Relaxed point defects in NiPd4Al (Cmmm)

Each is one defect in a periodic cell, named by the atoms that it adds and removes. Nearby atoms may have rearranged, and its site needn't be the most stable one. Unless it was free, the lattice is the bulk crystal's, which may come from another functional.

One Ni vacancy (Al16Ni15Pd64, net moment 1.3 μB), relaxed in r2SCAN:
95
Lattice="-7.9788 0 -7.9877 7.9788 -10.4724 0 15.9576 -20.9448 15.9754" pbc="T T T"
Al 2.015 -10.472 -5.967
Pd 0 -8.921 -6.027
Pd -1.985 -6.865 -6.001
Pd 1.991 -12.095 -3.994
Pd 1.991 -8.85 -3.994
Pd 0 -6.865 -4.003
Ni -1.99 -5.236 -3.994
Pd -3.989 -3.625 -3.994
Ni -3.989 0 -3.994
Pd 3.989 -12.09 -1.996
Al 1.995 -10.472 -1.999
Pd 0 -8.856 -1.994
Pd 3.989 -8.855 -1.996
Pd -1.995 -6.848 -1.997
Pd 1.995 -6.848 -1.997
Al 0 -5.238 -2.003
Pd -1.985 -3.607 -1.987
Ni 5.977 -15.708 0
Pd 4.002 -14.074 0
Pd 1.991 -12.093 0
Pd 6.023 -12.02 0
Ni 3.979 -10.472 0
Pd 1.991 -8.852 0
Pd 6.023 -8.925 0
Pd 4.002 -6.871 0
Pd 0 -6.849 0
Ni 2.002 -5.236 0
Pd 0 -3.599 0
Al 9.974 -20.945 1.999
Pd 7.979 -19.329 1.994
Pd 5.984 -17.32 1.997
Al 7.979 -15.71 2.003
Pd 5.993 -14.08 1.987
Pd 3.989 -12.09 1.996
Pd 7.979 -12.024 1.961
Al 5.964 -10.472 2.02
Pd 3.989 -8.855 1.996
Pd 1.995 -6.848 1.997
Al 3.989 -5.236 1.987
Pd 1.985 -3.607 1.987
Pd 9.969 -22.567 3.994
Pd 9.969 -19.322 3.994
Pd 7.979 -17.337 4.003
Ni 5.989 -15.709 3.994
Ni 9.969 -15.709 3.994
Pd 3.989 -14.097 3.994
Pd 7.979 -14.08 3.985
Pd 5.988 -12.095 3.994
Ni 3.989 -10.472 3.994
Ni 7.979 -10.472 4
Pd 5.988 -8.85 3.994
Pd 3.989 -6.847 3.994
Pd 11.968 -22.562 5.992
Al 9.993 -20.945 5.967
Pd 7.979 -19.393 6.027
Pd 11.968 -19.327 5.992
Pd 5.993 -17.337 6.001
Pd 9.964 -17.337 6.001
Al 7.979 -15.707 5.985
Al 11.968 -15.709 6
Pd 5.984 -14.097 5.991
Pd 9.973 -14.097 5.991
Pd 7.979 -12.089 5.994
Al 5.984 -10.472 5.989
Ni 13.956 -26.181 7.988
Pd 11.956 -24.546 7.988
Pd 13.966 -22.565 7.988
Pd 9.934 -22.492 7.988
Ni 11.978 -20.945 7.988
Pd 9.934 -19.397 7.988
Pd 13.966 -19.324 7.988
Pd 7.979 -17.346 7.988
Pd 11.956 -17.344 7.988
Ni 9.981 -15.709 7.988
Pd 7.979 -14.096 7.988
Ni 7.979 -10.472 7.988
Al 15.958 -26.18 9.991
Pd 13.963 -24.569 9.985
Pd 11.968 -22.562 9.983
Pd 15.958 -22.561 9.981
Al 13.962 -20.945 9.986
Pd 11.968 -19.327 9.983
Pd 9.964 -17.337 9.975
Al 11.968 -15.709 9.975
Pd 9.973 -14.097 9.985
Ni 17.948 -26.181 11.982
Pd 15.958 -24.552 11.991
Pd 13.967 -22.567 11.981
Ni 15.958 -20.945 11.975
Pd 13.967 -19.322 11.981
Pd 11.968 -17.32 11.982
Al 19.947 -26.181 13.988
Pd 17.943 -24.552 13.988
Pd 15.958 -22.496 14.015
Al 13.943 -20.945 13.955
